Relaxed structures from a DFT study of CH3NCH adsorbed on Si/Ti-terminated C54-TiSi2(131) (axes a < b < c)

They can include metastable forms and reference structures, such as a clean host or a free molecule. Learned potentials proposed many of the starting structures, and made any amorphous part.

A slab (C2H4NSi48Ti24), relaxed in rev-vdW-DF2 with the first 36 atoms held:
79
Lattice="11.2998 0 0 -0.3276 9.7828 0 0 0 25" pbc="T T F"
Ti 2.534 0.134 6.02
Si -0.004 1.211 6
Si 8.731 2.317 6.04
Ti 6.192 3.394 6.02
Si 3.653 4.472 6
Si 1.088 5.578 6.04
Ti 9.849 6.655 6.02
Si 7.311 7.733 6
Si 4.746 8.839 6.04
Si 6.667 0.95 6.575
Si 4.103 2.057 6.615
Ti 1.564 3.134 6.596
Si 10.325 4.211 6.575
Si 7.76 5.317 6.615
Ti 5.221 6.395 6.596
Si 2.682 7.472 6.575
Si 0.117 8.578 6.615
Ti 8.879 9.656 6.596
Si 4.083 0.167 8.302
Si 1.518 1.274 8.342
Ti 10.279 2.351 8.322
Si 7.74 3.428 8.302
Si 5.175 4.535 8.342
Ti 2.636 5.612 8.322
Si 0.098 6.689 8.302
Si 8.832 7.796 8.342
Ti 6.294 8.873 8.322
Si 8.189 1.013 8.918
Ti 5.651 2.09 8.898
Si 3.112 3.168 8.878
Si 0.547 4.274 8.918
Ti 9.308 5.351 8.898
Si 6.769 6.428 8.878
Si 4.204 7.535 8.918
Ti 1.666 8.612 8.898
Si 10.427 9.69 8.878
Si 0.503 2.396 10.641
Ti 6.693 4.579 10.636
Si 4.184 5.646 10.604
Si 7.828 8.913 10.627
Si 5.603 0.256 10.676
Ti 3.046 1.324 10.668
Si 9.276 3.509 10.666
Si 1.625 6.788 10.69
Ti 10.362 7.852 10.694
Ti 9.722 1.035 11.23
Si 7.228 2.145 11.18
Ti 2.096 4.298 11.209
Si 10.877 5.412 11.205
Si 8.245 6.522 11.247
Ti 5.742 7.567 11.22
Si 3.241 8.682 11.177
Si 0.94 0.003 11.307
Si 4.605 3.26 11.28
Si 8.239 4.525 12.772
Ti 7.146 0.278 12.884
Si 4.677 1.272 12.9
Si 1.989 2.438 12.935
Ti 3.225 6.834 12.86
Ti 10.762 3.622 13.001
Si 5.683 5.722 12.971
Si 0.674 7.785 12.987
Si 9.3 8.982 12.991
Ti 6.19 3.247 13.447
Si 1.312 5.395 13.449
Si -0.032 1.085 13.526
Si 8.712 2.138 13.518
Si 3.687 4.299 13.46
Ti 9.833 6.426 13.483
Si 7.301 7.586 13.485
Si 4.775 8.665 13.543
Ti 2.224 9.775 13.45
C 0.4 4.544 14.84
N 10.416 5.035 14.901
H 0.819 4.005 15.7
H 8.549 4.895 15.883
C 9.607 4.661 16.07
H 9.702 3.584 16.287
H 9.946 5.239 16.946

A slab (C2H4NSi48Ti24), relaxed in rev-vdW-DF2 with the first 36 atoms held:
79
Lattice="11.2998 0 0 -0.3276 9.7828 0 0 0 25" pbc="T T F"
Ti 2.534 0.134 6.02
Si -0.004 1.211 6
Si 8.731 2.317 6.04
Ti 6.192 3.394 6.02
Si 3.653 4.472 6
Si 1.088 5.578 6.04
Ti 9.849 6.655 6.02
Si 7.311 7.733 6
Si 4.746 8.839 6.04
Si 6.667 0.95 6.575
Si 4.103 2.057 6.615
Ti 1.564 3.134 6.596
Si 10.325 4.211 6.575
Si 7.76 5.317 6.615
Ti 5.221 6.395 6.596
Si 2.682 7.472 6.575
Si 0.117 8.578 6.615
Ti 8.879 9.656 6.596
Si 4.083 0.167 8.302
Si 1.518 1.274 8.342
Ti 10.279 2.351 8.322
Si 7.74 3.428 8.302
Si 5.175 4.535 8.342
Ti 2.636 5.612 8.322
Si 0.098 6.689 8.302
Si 8.832 7.796 8.342
Ti 6.294 8.873 8.322
Si 8.189 1.013 8.918
Ti 5.651 2.09 8.898
Si 3.112 3.168 8.878
Si 0.547 4.274 8.918
Ti 9.308 5.351 8.898
Si 6.769 6.428 8.878
Si 4.204 7.535 8.918
Ti 1.666 8.612 8.898
Si 10.427 9.69 8.878
Si 0.524 2.422 10.62
Ti 6.709 4.571 10.65
Si 7.822 8.917 10.616
Si 5.6 0.25 10.672
Ti 3.043 1.32 10.683
Si 9.253 3.508 10.662
Si 4.168 5.644 10.668
Si 1.6 6.79 10.692
Ti 10.35 7.86 10.675
Si 0.937 0.025 11.246
Ti 9.731 1.053 11.198
Si 7.234 2.128 11.162
Si 4.649 3.221 11.188
Si 10.841 5.407 11.151
Ti 5.746 7.565 11.228
Si 3.243 8.656 11.192
Si 8.238 6.535 11.281
Ti 2.071 4.346 11.394
Ti 7.122 0.285 12.882
Si 4.662 1.298 12.945
Ti 10.787 3.534 12.884
Si 8.343 4.539 12.868
Si 5.736 5.693 12.94
Si 0.616 7.878 12.879
Si 1.976 2.41 12.986
Ti 3.126 6.779 12.955
Si 9.273 9.015 12.954
Ti 6.248 3.238 13.403
Ti 9.808 6.55 13.412
Ti 2.221 9.779 13.442
Si 11.234 1.049 13.499
Si 8.76 2.103 13.517
Si 3.779 4.161 13.512
Si 7.282 7.606 13.51
Si 4.732 8.64 13.511
Si 0.892 5.517 13.56
C 3.375 5.419 14.806
N 2.122 5.991 14.862
H 4.066 5.692 15.613
H 0.912 7.444 15.798
C 1.767 6.795 16.037
H 2.624 7.423 16.331
H 1.491 6.135 16.875

A slab (C2H4NSi48Ti24), relaxed in rev-vdW-DF2 with the first 36 atoms held:
79
Lattice="11.2998 0 0 -0.3276 9.7828 0 0 0 25" pbc="T T F"
Ti 2.534 0.134 6.02
Si -0.004 1.211 6
Si 8.731 2.317 6.04
Ti 6.192 3.394 6.02
Si 3.653 4.472 6
Si 1.088 5.578 6.04
Ti 9.849 6.655 6.02
Si 7.311 7.733 6
Si 4.746 8.839 6.04
Si 6.667 0.95 6.575
Si 4.103 2.057 6.615
Ti 1.564 3.134 6.596
Si 10.325 4.211 6.575
Si 7.76 5.317 6.615
Ti 5.221 6.395 6.596
Si 2.682 7.472 6.575
Si 0.117 8.578 6.615
Ti 8.879 9.656 6.596
Si 4.083 0.167 8.302
Si 1.518 1.274 8.342
Ti 10.279 2.351 8.322
Si 7.74 3.428 8.302
Si 5.175 4.535 8.342
Ti 2.636 5.612 8.322
Si 0.098 6.689 8.302
Si 8.832 7.796 8.342
Ti 6.294 8.873 8.322
Si 8.189 1.013 8.918
Ti 5.651 2.09 8.898
Si 3.112 3.168 8.878
Si 0.547 4.274 8.918
Ti 9.308 5.351 8.898
Si 6.769 6.428 8.878
Si 4.204 7.535 8.918
Ti 1.666 8.612 8.898
Si 10.427 9.69 8.878
Si 0.515 2.387 10.616
Si 4.171 5.645 10.619
Si 7.827 8.922 10.625
Si 5.602 0.256 10.68
Ti 3.044 1.328 10.682
Si 9.253 3.514 10.668
Ti 6.693 4.586 10.662
Si 1.616 6.781 10.681
Ti 10.363 7.855 10.678
Ti 9.726 1.047 11.226
Si 7.223 2.149 11.187
Ti 2.085 4.296 11.221
Si 10.868 5.403 11.171
Si 8.243 6.533 11.244
Ti 5.741 7.566 11.2
Si 3.244 8.672 11.175
Si 4.609 3.26 11.287
Si 0.618 9.781 11.306
Ti 7.146 0.281 12.894
Si 4.687 1.265 12.905
Si 2.001 2.432 12.949
Si 8.268 4.56 12.86
Ti 3.179 6.817 12.879
Si 0.701 7.774 12.92
Ti 10.803 3.589 12.965
Si 5.644 5.74 12.988
Si 9.303 8.993 12.96
Si -0.016 1.033 13.503
Si 8.712 2.156 13.511
Ti 6.203 3.248 13.451
Si 3.707 4.293 13.497
Si 1.354 5.297 13.526
Ti 9.832 6.474 13.537
Si 7.265 7.559 13.463
Si 4.785 8.62 13.544
Ti 2.226 9.769 13.453
C 11.105 4.941 14.61
H 10.9 3.925 15.066
N 10.591 6.06 15.26
H 0.903 6.749 16.418
C -0.18 6.533 16.517
H 10.598 7.453 16.811
H 10.998 5.777 17.313

A slab (C2H4NSi48Ti24), relaxed in rev-vdW-DF2 with the first 36 atoms held:
79
Lattice="11.2998 0 0 -0.3276 9.7828 0 0 0 25" pbc="T T F"
Ti 2.534 0.134 6.02
Si -0.004 1.211 6
Si 8.731 2.317 6.04
Ti 6.192 3.394 6.02
Si 3.653 4.472 6
Si 1.088 5.578 6.04
Ti 9.849 6.655 6.02
Si 7.311 7.733 6
Si 4.746 8.839 6.04
Si 6.667 0.95 6.575
Si 4.103 2.057 6.615
Ti 1.564 3.134 6.596
Si 10.325 4.211 6.575
Si 7.76 5.317 6.615
Ti 5.221 6.395 6.596
Si 2.682 7.472 6.575
Si 0.117 8.578 6.615
Ti 8.879 9.656 6.596
Si 4.083 0.167 8.302
Si 1.518 1.274 8.342
Ti 10.279 2.351 8.322
Si 7.74 3.428 8.302
Si 5.175 4.535 8.342
Ti 2.636 5.612 8.322
Si 0.098 6.689 8.302
Si 8.832 7.796 8.342
Ti 6.294 8.873 8.322
Si 8.189 1.013 8.918
Ti 5.651 2.09 8.898
Si 3.112 3.168 8.878
Si 0.547 4.274 8.918
Ti 9.308 5.351 8.898
Si 6.769 6.428 8.878
Si 4.204 7.535 8.918
Ti 1.666 8.612 8.898
Si 10.427 9.69 8.878
Si 0.514 2.397 10.614
Si 4.186 5.678 10.62
Ti 10.369 7.832 10.642
Si 7.822 8.909 10.648
Si 5.584 0.269 10.711
Ti 3.038 1.333 10.675
Si 9.259 3.515 10.673
Ti 6.699 4.583 10.697
Si 1.607 6.769 10.657
Si 3.192 8.662 11.139
Ti 9.736 1.048 11.213
Si 7.232 2.134 11.199
Ti 2.093 4.317 11.201
Si 10.892 5.392 11.164
Si 8.312 6.479 11.175
Si 0.928 0.009 11.272
Si 4.601 3.275 11.254
Ti 5.732 7.603 11.392
Si 4.604 1.354 12.918
Si 1.959 2.488 12.948
Ti 10.787 3.547 12.878
Si 8.33 4.544 12.944
Ti 3.146 6.786 12.874
Si 0.704 7.798 12.88
Si 9.407 8.952 12.887
Ti 7.134 0.241 12.967
Si 5.63 5.675 13.01
Ti 2.489 0.029 13.409
Ti 9.899 6.501 13.398
Si -0.036 1.083 13.501
Si 8.732 2.112 13.509
Ti 6.213 3.252 13.461
Si 3.592 4.302 13.49
Si 1.109 5.372 13.522
Si 7.446 7.446 13.476
Si 4.544 8.767 13.561
N 7.03 8.643 14.827
C 5.778 9.205 14.872
H 5.89 0.063 15.736
H 8.962 8.655 15.683
C 7.921 8.854 15.977
H 8.177 0.116 16.316
H 7.636 8.173 16.794

A slab (C2H4NSi48Ti24), relaxed in rev-vdW-DF2 with the first 36 atoms held:
79
Lattice="11.2998 0 0 -0.3276 9.7828 0 0 0 25" pbc="T T F"
Ti 2.534 0.134 6.02
Si -0.004 1.211 6
Si 8.731 2.317 6.04
Ti 6.192 3.394 6.02
Si 3.653 4.472 6
Si 1.088 5.578 6.04
Ti 9.849 6.655 6.02
Si 7.311 7.733 6
Si 4.746 8.839 6.04
Si 6.667 0.95 6.575
Si 4.103 2.057 6.615
Ti 1.564 3.134 6.596
Si 10.325 4.211 6.575
Si 7.76 5.317 6.615
Ti 5.221 6.395 6.596
Si 2.682 7.472 6.575
Si 0.117 8.578 6.615
Ti 8.879 9.656 6.596
Si 4.083 0.167 8.302
Si 1.518 1.274 8.342
Ti 10.279 2.351 8.322
Si 7.74 3.428 8.302
Si 5.175 4.535 8.342
Ti 2.636 5.612 8.322
Si 0.098 6.689 8.302
Si 8.832 7.796 8.342
Ti 6.294 8.873 8.322
Si 8.189 1.013 8.918
Ti 5.651 2.09 8.898
Si 3.112 3.168 8.878
Si 0.547 4.274 8.918
Ti 9.308 5.351 8.898
Si 6.769 6.428 8.878
Si 4.204 7.535 8.918
Ti 1.666 8.612 8.898
Si 10.427 9.69 8.878
Si 5.651 0.229 10.612
Si 0.496 2.387 10.598
Si 4.168 5.666 10.612
Si 7.852 8.887 10.603
Si 9.245 3.532 10.704
Ti 6.703 4.598 10.688
Si 1.609 6.781 10.67
Ti 10.359 7.835 10.66
Ti 3.04 1.353 10.765
Si 3.247 8.683 11.143
Ti 9.729 1.047 11.24
Si 7.235 2.155 11.174
Ti 2.074 4.295 11.193
Si 10.882 5.403 11.183
Ti 5.743 7.568 11.248
Si 4.606 3.28 11.349
Si 8.274 6.509 11.296
Si 0.605 9.774 11.27
Ti 7.185 0.26 12.837
Si 4.759 1.187 12.91
Ti 10.816 3.528 12.886
Ti 3.14 6.906 12.88
Si 0.664 7.797 12.893
Si 1.969 2.457 13.042
Si 8.347 4.53 12.997
Si 5.72 5.725 13.038
Si 9.316 8.957 12.954
Si 3.586 4.534 13.386
Ti 2.219 9.71 13.399
Si -0.008 1.041 13.496
Si 8.716 2.145 13.535
Ti 6.177 3.22 13.456
Si 1.079 5.41 13.495
Ti 9.879 6.507 13.47
Si 7.298 7.592 13.543
Si 4.839 8.624 13.6
N 4.562 2.226 14.521
C 3.295 2.994 14.459
H 2.857 3.158 15.455
H 5.662 0.921 15.774
C 4.745 1.527 15.803
H 3.894 0.852 16.03
H 4.824 2.261 16.622
